Relaxed structures: P213 RhSi(100) on P3221 SiO2(01-11)

3 cells of RhSi(100) on 2 of SiO2(01-11), with [010] along [2-1-10]; the film is strained by +4.2% and −2.5% in the plane and +0.0% along its normal. The learned potential PET-MAD placed the film on the substrate, for up to three pairs of terminations. DFT then relaxed up to 6 Å on each side of the interface, with the rest of the substrate held and the rest of the film rigid, and the same atoms of each slab alone.

The interface (72 O, 30 Rh and 66 Si atoms), relaxed in r2SCAN+rVV10:
168
Lattice="4.874 0 0 0 13.6808 0 0 0 44.8" pbc="T T F"
O 3.545 5.478 7.124
O 1.108 12.318 7.124
O 1.809 3.472 7.923
O 4.245 10.313 7.923
Si 2.731 4.816 8.239
Si 0.294 11.656 8.239
O 4.761 1.616 8.389
O 2.324 8.456 8.389
Si 1.31 2.265 8.809
Si 3.747 9.106 8.809
O 2.303 0.99 8.937
O 4.74 7.83 8.937
O 1.646 5.864 9.027
O 4.083 12.705 9.027
Si 3.807 0.562 9.094
Si 1.37 7.403 9.094
O 3.58 4.306 9.596
O 1.143 11.146 9.596
O 1.1 2.708 10.369
O 3.537 9.549 10.369
O 4.152 0.84 11.04
O 1.715 7.68 11.04
Si 3.594 4.703 11.128
Si 1.157 11.543 11.128
O 4.586 5.973 11.411
O 2.149 12.813 11.411
Si 0.173 2.236 11.562
Si 2.61 9.077 11.562
O 2.179 5.136 11.763
O 4.616 11.976 11.763
O 4.017 3.386 11.99
Si 1.16 6.329 11.982
O 1.58 10.226 11.99
Si 3.597 13.17 11.982
O 1.107 1.922 12.817
O 3.544 8.762 12.817
O 1.107 6.646 13.558
O 3.544 13.487 13.558
Si 1.132 2.183 14.413
Si 3.569 9.024 14.413
O 4.112 5.115 14.561
O 1.675 11.955 14.561
O 2.092 3.444 14.733
O 4.529 10.285 14.733
Si 0.173 6.402 14.848
Si 2.61 13.242 14.848
O 4.529 2.519 14.963
O 2.092 9.36 14.963
O 1.675 0.849 15.135
O 4.112 7.689 15.135
Si 3.569 3.78 15.284
Si 1.132 10.621 15.284
O 1.107 6.158 16.139
O 3.544 12.998 16.139
O 3.544 4.042 16.879
O 1.107 10.882 16.879
Si 1.132 6.419 17.734
Si 3.569 13.259 17.734
O 1.675 2.51 17.882
O 4.112 9.351 17.882
O 4.529 0.84 18.055
O 2.092 7.68 18.055
Si 2.61 3.797 18.17
Si 0.173 10.638 18.17
O 4.529 6.755 18.285
O 2.092 13.595 18.285
O 1.675 5.085 18.457
O 4.112 11.925 18.457
Si 1.132 1.176 18.605
Si 3.569 8.016 18.605
O 3.544 3.553 19.46
O 1.107 10.393 19.46
O 1.107 1.437 20.201
O 3.544 8.277 20.201
Si 3.592 3.829 21.054
Si 1.111 10.67 21.056
O 4.077 13.605 21.156
O 4.558 5.098 21.331
O 1.735 6.761 21.295
O 2.06 11.942 21.349
Si 0.16 1.188 21.477
Si 2.644 8.079 21.542
O 2.113 4.157 21.596
O 4.497 11.008 21.573
O 4.14 2.5 21.777
O 1.665 9.342 21.771
Si 1.149 5.407 21.939
Si 3.539 12.275 21.896
O 1.125 0.901 22.729
O 3.558 7.935 22.869
O 1.054 5.58 23.535
O 3.518 12.548 23.481
Si 1.049 1.151 24.324
O 3.938 4.097 24.526
Si 3.624 8.1 24.49
O 1.758 10.933 24.558
O 4.397 1.471 24.731
O 1.966 2.419 24.734
Si 0.094 5.312 24.799
Si 2.619 12.282 24.796
O 4.636 9.281 24.917
O 4.141 6.676 25.095
O 2.174 8.413 25.14
O 1.595 13.508 25.057
Si 3.479 2.713 25.275
Si 1.218 9.716 25.527
O 1.06 4.885 26.041
O 3.617 12.16 26.048
Si 3.713 2.672 27.632
Si 0.93 4.136 27.568
Si 4 11.776 27.601
Rh 1.393 10.787 27.686
Rh 1.376 1.839 27.785
Rh 1.45 6.496 27.808
Si 3.89 7.224 27.912
Si 1.204 13.196 28.436
Rh 3.831 0.444 28.646
Si 1.294 8.679 28.553
Rh 3.799 9.554 28.597
Rh 3.869 4.993 28.662
Si 0.462 1.856 29.934
Rh 2.767 11.835 29.893
Rh 2.81 2.717 30.013
Si 0.514 6.282 30.011
Si 0.432 10.894 30.008
Rh 2.815 7.25 30.063
Si 2.857 0.384 30.832
Si 2.868 9.526 30.846
Si 2.849 4.904 30.881
Rh 0.375 8.594 30.889
Rh 0.316 13.101 30.897
Rh 0.357 3.988 30.969
Rh 1.358 1.718 32.284
Si 3.688 2.658 32.305
Rh 1.341 6.311 32.333
Si 3.727 7.221 32.334
Rh 1.369 10.871 32.304
Si 3.684 11.793 32.306
Rh 3.784 0.442 33.209
Si 1.254 4.054 33.186
Rh 3.784 5.002 33.209
Si 1.254 8.615 33.186
Rh 3.784 9.562 33.209
Si 1.254 13.175 33.186
Si 0.428 1.784 34.636
Rh 2.792 2.701 34.616
Si 0.428 6.344 34.636
Rh 2.792 7.261 34.616
Si 0.428 10.904 34.636
Rh 2.792 11.821 34.616
Si 2.837 0.38 35.515
Rh 0.378 4.025 35.461
Si 2.837 4.94 35.515
Rh 0.378 8.586 35.461
Si 2.837 9.5 35.515
Rh 0.378 13.146 35.461
Rh 1.313 1.799 36.912
Rh 1.313 6.359 36.912
Rh 1.313 10.92 36.912
Si 3.695 2.611 36.997
Si 3.695 7.171 36.997
Si 3.695 11.732 36.997
Rh 3.761 0.329 37.689
Si 1.404 4.096 37.719
Rh 3.761 4.889 37.689
Si 1.404 8.656 37.719
Rh 3.761 9.449 37.689
Si 1.404 13.216 37.719

The strained slab of P213 RhSi(100) alone (30 Rh and 30 Si atoms), relaxed in r2SCAN+rVV10:
60
Lattice="4.874 0 0 0 13.6808 0 0 0 23.04" pbc="T T F"
Rh 1.31 1.885 6.559
Si 3.867 2.654 6.596
Rh 1.31 6.446 6.559
Si 3.867 7.214 6.596
Rh 1.31 11.006 6.559
Si 3.867 11.774 6.596
Rh 3.751 0.39 7.338
Si 1.288 4.178 7.289
Rh 3.751 4.95 7.338
Si 1.288 8.738 7.289
Rh 3.751 9.511 7.338
Si 1.288 13.298 7.289
Si 0.414 1.813 8.765
Rh 2.832 2.71 8.803
Si 0.414 6.373 8.765
Rh 2.832 7.27 8.803
Si 0.414 10.933 8.765
Rh 2.832 11.831 8.803
Si 2.867 0.403 9.636
Rh 0.379 4.066 9.64
Si 2.867 4.963 9.636
Rh 0.379 8.626 9.64
Si 2.867 9.524 9.636
Rh 0.379 13.186 9.64
Rh 1.337 1.769 11.078
Si 3.721 2.687 11.096
Rh 1.337 6.329 11.078
Si 3.721 7.247 11.096
Rh 1.337 10.89 11.078
Si 3.721 11.808 11.096
Si 1.258 4.069 11.949
Si 1.258 8.629 11.949
Si 1.258 13.189 11.949
Rh 3.787 0.456 11.972
Rh 3.787 5.016 11.972
Rh 3.787 9.576 11.972
Si 0.431 1.798 13.399
Rh 2.795 2.715 13.379
Si 0.431 6.358 13.399
Rh 2.795 7.275 13.379
Si 0.431 10.918 13.399
Rh 2.795 11.835 13.379
Rh 0.381 4.039 14.223
Rh 0.381 8.6 14.223
Rh 0.381 13.16 14.223
Si 2.84 0.394 14.278
Si 2.84 4.954 14.278
Si 2.84 9.514 14.278
Rh 1.317 1.813 15.675
Rh 1.317 6.373 15.675
Rh 1.317 10.934 15.675
Si 3.699 2.625 15.759
Si 3.699 7.185 15.759
Si 3.699 11.746 15.759
Rh 3.764 0.343 16.451
Si 1.407 4.11 16.481
Rh 3.764 4.903 16.451
Si 1.407 8.67 16.481
Rh 3.764 9.463 16.451
Si 1.407 13.23 16.481
